Relaxed surfaces of NbAlO3 (P-62m)

Miller indices refer to the conventional cell with roughly a = 5.0 Å, c = 14.4 Å. A slab's termination, or an adsorbate's site, needn't be the most stable one. Unless it was free, the lattice is the bulk crystal's, which may come from another functional.

A (0001) slab (12 Al, 12 Nb and 36 O atoms), relaxed in r2SCAN with the first 24 atoms held:
60
Lattice="5.034 0 0 0 8.7191 0 0 0 29.1291" pbc="T T F"
Al 0 0 12.592
Al 2.517 4.36 12.592
O 3.394 0 13.546
O 0.82 1.421 13.546
O 3.337 2.939 13.546
O 0.877 4.36 13.546
O 3.337 5.78 13.546
O 0.82 7.299 13.546
Al 2.517 1.453 14.035
Al 0 2.906 14.035
Al 0 5.813 14.035
Al 2.517 7.266 14.035
O 2.517 1.453 15.825
O 0 2.906 15.825
O 0 5.813 15.825
O 2.517 7.266 15.825
O 0 0 15.93
O 2.517 4.36 15.93
Nb 1.638 0 17.165
Nb 4.215 1.418 17.165
Nb 1.698 2.941 17.165
Nb 4.155 4.36 17.165
Nb 1.698 5.778 17.165
Nb 4.215 7.301 17.165
Al 0.015 0 7.667
O 4.257 1.339 8.649
O 4.257 7.38 8.649
O 1.553 0 8.668
O 1.69 2.901 8.791
O 4.185 4.36 8.778
O 1.69 5.818 8.791
Nb 3.303 0 10.01
Nb 0.867 1.504 10.028
Nb 3.373 2.886 9.95
Nb 0.81 4.36 9.964
Nb 3.373 5.833 9.95
Nb 0.867 7.215 10.028
O 1.53 0 11.339
O 4.248 1.338 11.317
O 1.768 3.039 11.305
O 4.063 4.36 11.29
O 1.768 5.68 11.305
O 4.248 7.381 11.317
O 0.008 0 18.39
O 2.516 1.466 18.474
O 5.032 2.903 18.474
O 2.513 4.36 18.512
O 5.032 5.816 18.474
O 2.516 7.253 18.474
Al 0.021 2.801 20.292
Al 2.486 4.36 20.32
Al 0.021 5.918 20.292
Al 2.527 1.364 20.358
Al 2.527 7.355 20.358
O 3.372 2.922 20.711
O 0.785 4.36 20.674
O 3.372 5.797 20.711
O 3.404 0 20.756
O 0.966 1.601 20.91
O 0.966 7.118 20.91

A (10-12) slab (18 Al, 18 Nb and 54 O atoms), relaxed in r2SCAN:
90
Lattice="5.034 0 0 0 16.7904 0 0 0 25.924" pbc="T T F"
O 3.412 9.002 7.309
O 2.171 6.396 7.354
O 4.501 11.551 7.431
Nb 1.659 4.735 8.083
Al 2.403 7.952 8.149
Al 4.654 9.861 8.074
Nb 0.764 12.868 8.102
O 2.666 3.048 8.367
O 0.752 8.509 8.564
O 3.347 0.009 8.675
O 1.697 11.159 8.667
O 5.029 5.755 8.81
O 4.431 14.086 8.878
Al 4.885 0.409 9.167
Nb 3.316 12.298 9.199
Nb 4.269 3.972 9.255
Al 4.945 7.343 9.586
O 0.103 2.021 9.717
O 3.231 7.687 9.806
O 4.243 10.444 9.778
O 2.502 4.983 9.858
O 0.858 16.011 9.891
O 1.611 13.364 9.956
Al 2.533 16.43 10.135
Nb 1.759 3.151 10.433
Nb 0.901 11.482 10.543
Al 5.029 14.415 10.626
O 2.553 1.225 11.027
O 0.829 7.019 11.087
O 1.755 9.588 11.14
O 4.287 12.694 11.081
O 0.053 4.262 11.185
O 3.41 15.288 11.151
Al 2.49 7.809 11.508
Nb 3.383 10.791 11.721
Nb 4.256 2.356 11.75
Al 5.033 5.845 12.08
O 4.058 8.88 12.246
O 0.048 0.557 12.303
O 3.326 6.238 12.265
O 0.823 14.554 12.33
O 2.553 3.508 12.4
O 1.749 11.827 12.529
Al 2.52 14.926 12.623
Nb 1.686 1.604 12.962
Nb 0.811 9.999 12.962
Al 2.52 5.072 13.301
O 1.749 8.171 13.395
O 2.553 16.49 13.524
O 0.048 2.65 13.621
O 0.823 5.444 13.594
O 4.058 11.117 13.678
O 3.326 13.76 13.659
Al 5.033 14.153 13.844
Nb 4.256 0.851 14.174
Nb 3.383 9.207 14.203
Al 2.49 12.189 14.416
O 0.053 15.735 14.739
O 3.41 4.71 14.773
O 4.287 7.303 14.843
O 1.755 10.41 14.784
O 0.829 12.978 14.837
O 2.553 1.983 14.897
Al 5.029 5.583 15.299
Nb 0.901 8.515 15.381
Nb 1.759 0.056 15.491
Al 2.533 3.568 15.789
O 0.858 3.986 16.033
O 1.611 6.634 15.968
O 4.243 9.554 16.146
O 3.231 12.311 16.118
O 2.502 15.014 16.066
O 0.103 1.187 16.207
Al 4.945 12.655 16.338
Nb 3.316 7.7 16.725
Nb 4.269 16.026 16.669
Al 4.885 2.799 16.757
O 4.431 5.912 17.046
O 5.029 14.243 17.114
O 3.347 3.199 17.249
O 1.697 8.839 17.257
O 0.752 11.489 17.36
O 2.666 0.16 17.557
Nb 0.764 7.13 17.822
Al 4.654 10.136 17.85
Al 2.403 12.046 17.775
Nb 1.659 15.263 17.841
O 4.501 8.447 18.493
O 3.412 10.995 18.615
O 2.171 13.602 18.57

A (0001) slab (6 Al, 6 Nb and 18 O atoms), relaxed in r2SCAN with the first 12 atoms held:
30
Lattice="5.034 0 0 -2.517 4.3595 0 0 0 27.8483" pbc="T T F"
Al 0 0 11.311
O 3.394 0 12.266
O 0.82 1.421 12.266
O -1.697 2.939 12.266
Al 2.517 1.453 12.754
Al 0 2.906 12.754
O 2.517 1.453 14.544
O 0 2.906 14.544
O 0 0 14.649
Nb 1.638 0 15.885
Nb -0.819 1.418 15.885
Nb 1.698 2.941 15.885
O 1.61 0 7.564
O -0.805 1.394 7.564
O 1.712 2.965 7.564
Nb 3.265 0 8.714
Nb 0.884 1.532 8.714
Nb -1.633 2.828 8.714
O 1.514 0 10.043
O -0.757 1.311 10.043
O 1.76 3.048 10.043
O 0 0 17.132
O 2.517 1.453 17.229
O 0 2.906 17.229
Al 2.517 1.453 19.006
Al 0 2.906 19.006
O 3.355 0 19.551
O 0.839 1.454 19.551
O -1.678 2.906 19.551
Al 0 0 20.439

A (10-13) slab (24 Al, 24 Nb and 72 O atoms), relaxed in r2SCAN with the first 44 atoms held:
120
Lattice="5.034 0 0 2.517 19.4151 0 0 0 27.5708" pbc="T T F"
O 6.575 17.454 11.501
Nb 5.889 15.48 11.707
O 3.337 0.648 11.957
O 1.746 13.465 11.958
O 2.517 7.272 12.052
Al 2.517 11.619 12.082
Nb 1.638 5.302 12.223
Al 5.034 9.574 12.184
Al 5.034 1.031 12.262
O 2.517 3.333 12.394
Al 5.034 18.401 12.364
O 3.337 9.957 12.489
O 4.263 16.555 12.488
Nb 3.372 14.54 12.739
O 4.058 12.566 12.945
O 3.394 19.106 13.007
O 5.034 6.216 13.055
Nb 4.215 4.347 13.271
Al 2.517 8.595 13.258
O 5.034 2.354 13.468
O 5.854 8.934 13.611
O 6.78 15.417 13.737
Nb 5.84 13.542 13.834
O 1.746 11.667 13.931
O 5.854 18.149 14.057
O 2.517 5.314 14.2
Nb 1.698 3.321 14.397
Al 2.517 18.488 14.41
O 2.517 1.452 14.613
O 3.394 7.977 14.661
O 4.058 14.517 14.723
Nb 3.372 12.544 14.929
O 4.263 10.528 15.18
O 3.337 17.126 15.179
O 5.034 4.335 15.274
Al 5.034 8.683 15.304
Nb 4.155 2.366 15.445
Al 2.517 6.637 15.406
Al 5.034 17.509 15.484
O 5.034 0.396 15.616
Al 2.517 15.464 15.586
O 5.854 7.02 15.711
O 6.78 13.618 15.71
Nb 5.889 11.603 15.961
Nb 3.114 0.02 7.495
O 6.68 17.725 7.538
O 3.342 4.412 7.645
O 2.282 11.117 7.708
O 2.644 7.579 8.013
Nb 1.706 9.355 8.07
O 1.401 0.909 8.178
O 3.604 13.693 8.203
Al 4.836 4.83 8.262
Nb 3.346 18.35 8.501
O 0.791 3.466 8.673
O 4.258 16.351 8.716
Al 2.555 12.493 8.798
Al 2.474 3.883 9.025
Nb 4.254 8.347 9.034
O 5.074 10.183 8.978
O 5.106 6.306 9.088
Al 4.898 14.432 9.051
Al 5.087 1.766 9.218
O 4.254 0.072 9.277
O 5.919 12.916 9.299
Nb 5.853 17.47 9.524
O 6.518 15.501 9.693
O 3.4 2.556 9.768
O 2.505 9.195 9.868
Nb 1.737 7.294 10.024
Al 5.033 11.588 10.06
O 2.508 5.253 10.208
O 3.316 11.863 10.376
O 4.237 18.361 10.519
Nb 3.3 16.469 10.603
O 4.241 14.593 10.777
O 0.848 1.661 10.855
O 5.065 8.226 10.989
Al 2.538 2.006 11.21
Nb 4.217 6.259 11.158
O 5.038 4.384 11.371
O 5.9 10.929 11.48
O 1.528 9.646 16.163
O 5.922 16.171 16.181
O 2.515 3.282 16.29
Nb 1.698 1.412 16.511
Al 5.037 5.677 16.468
O 5.068 18.857 16.683
O 3.344 5.976 16.799
O 4.243 12.476 16.904
O 4.255 8.691 17.149
Nb 3.305 10.578 17.079
O 3.363 15.232 17.287
O 5.023 2.425 17.451
Nb 4.255 0.383 17.65
Al 5.073 15.539 17.606
O 2.516 17.898 17.809
O 0.825 5.153 17.942
O 6.473 11.586 18.005
Nb 5.862 9.568 18.137
O 1.741 7.698 18.156
O 5.996 14.225 18.343
Al 2.465 5.963 18.412
O 2.583 1.364 18.578
Al 5.008 12.741 18.551
Nb 4.262 18.747 18.642
Al 4.938 3.805 18.662
O 5.097 16.913 18.707
Al 2.633 14.61 18.873
O 3.254 4.194 18.958
O 4.198 10.458 18.984
Nb 3.169 8.635 19.226
Al 2.279 2.848 19.398
O 3.684 13.375 19.431
O 3.481 6.785 19.618
Nb 6.766 17.742 19.616
O 0.139 0.098 19.664
O 0.774 3.218 20.011
O 1.683 9.433 19.996
O 2.339 15.977 19.961

A (10-11) slab (18 Al, 18 Nb and 54 O atoms), relaxed in r2SCAN with the first 34 atoms held:
90
Lattice="5.034 0 0 2.517 14.9967 0 0 0 27.3459" pbc="T T F"
O 3.337 1.722 11.561
O 2.517 6.78 11.613
Al 5.034 2.179 11.734
O 6.78 11.587 11.679
Nb 3.372 12.893 11.922
O 5.034 3.893 12.255
O 5.911 9.06 12.306
O 6.78 14.113 12.446
Nb 1.698 5.185 12.611
Al 2.517 9.974 12.584
O 0.82 1.28 13.014
O 5.034 6.457 13.034
O 4.058 11.199 12.956
Al 2.517 1.757 13.125
Nb 5.84 12.462 13.34
O 2.517 3.47 13.645
Al 5.034 8.17 13.555
O 3.337 8.647 13.665
O 4.058 13.725 13.724
Nb 4.215 4.742 14.068
Al 2.517 14.951 14.096
O 6.78 10.811 14.233
O 3.394 0.867 14.373
O 2.517 6.035 14.425
Nb 3.372 12.031 14.757
Al 2.517 7.748 14.945
O 6.78 13.337 15.001
O 5.034 3.148 15.066
O 5.854 8.206 15.118
Nb 1.638 4.33 15.425
O 0.82 0.454 15.733
O 5.034 5.512 15.785
Al 2.517 0.912 15.906
O 4.263 10.32 15.85
O 0.822 3.071 7.468
O 4.471 12.611 7.563
Al 2.385 3.523 7.857
O 2.78 5.178 7.901
Nb 5.769 14.038 7.894
O 3.664 10.093 8.186
O 1.872 0.383 8.356
Nb 4.147 6.457 8.571
Al 4.903 11.187 8.657
O 3.366 2.492 8.84
O 2.603 7.69 8.869
O 6.637 12.425 8.855
Al 5.03 3.016 8.969
Nb 3.285 13.704 9.096
Al 2.597 9.415 9.308
O 5.046 4.76 9.482
O 5.94 9.894 9.503
O 6.628 14.932 9.566
Nb 1.684 6.06 9.822
Al 2.487 1.164 9.955
O 4.255 12.076 10.14
O 0.879 2.139 10.218
O 5.052 7.315 10.264
Nb 5.913 13.282 10.626
O 2.51 4.441 10.846
Al 5.046 9.047 10.776
O 4.264 14.581 10.818
O 3.345 9.466 10.962
Nb 4.156 5.605 11.263
Nb 5.919 11.626 16.059
O 2.528 2.627 16.437
O 3.404 7.782 16.45
O 4.254 12.824 16.537
Al 5.009 8.748 16.729
Nb 4.228 3.909 16.795
O 6.641 9.97 17.1
O 5.867 14.988 17.15
O 2.516 5.171 17.214
Al 5.032 0.496 17.356
Nb 3.304 11.191 17.571
Al 2.525 6.905 17.712
O 5.066 2.245 17.826
O 5.89 7.41 17.831
O 6.686 12.439 17.8
Al 4.786 13.775 18.035
Nb 1.74 3.411 18.348
O 4.414 9.537 18.321
O 3.449 14.713 18.504
O 5.137 4.721 18.673
Al 4.884 6.417 18.815
Nb 5.793 10.882 18.774
O 4.504 12.314 19.103
O 2.723 1.815 19.224
O 3.37 6.987 19.196
Nb 4.077 3.028 19.574
O 2.7 4.236 19.979
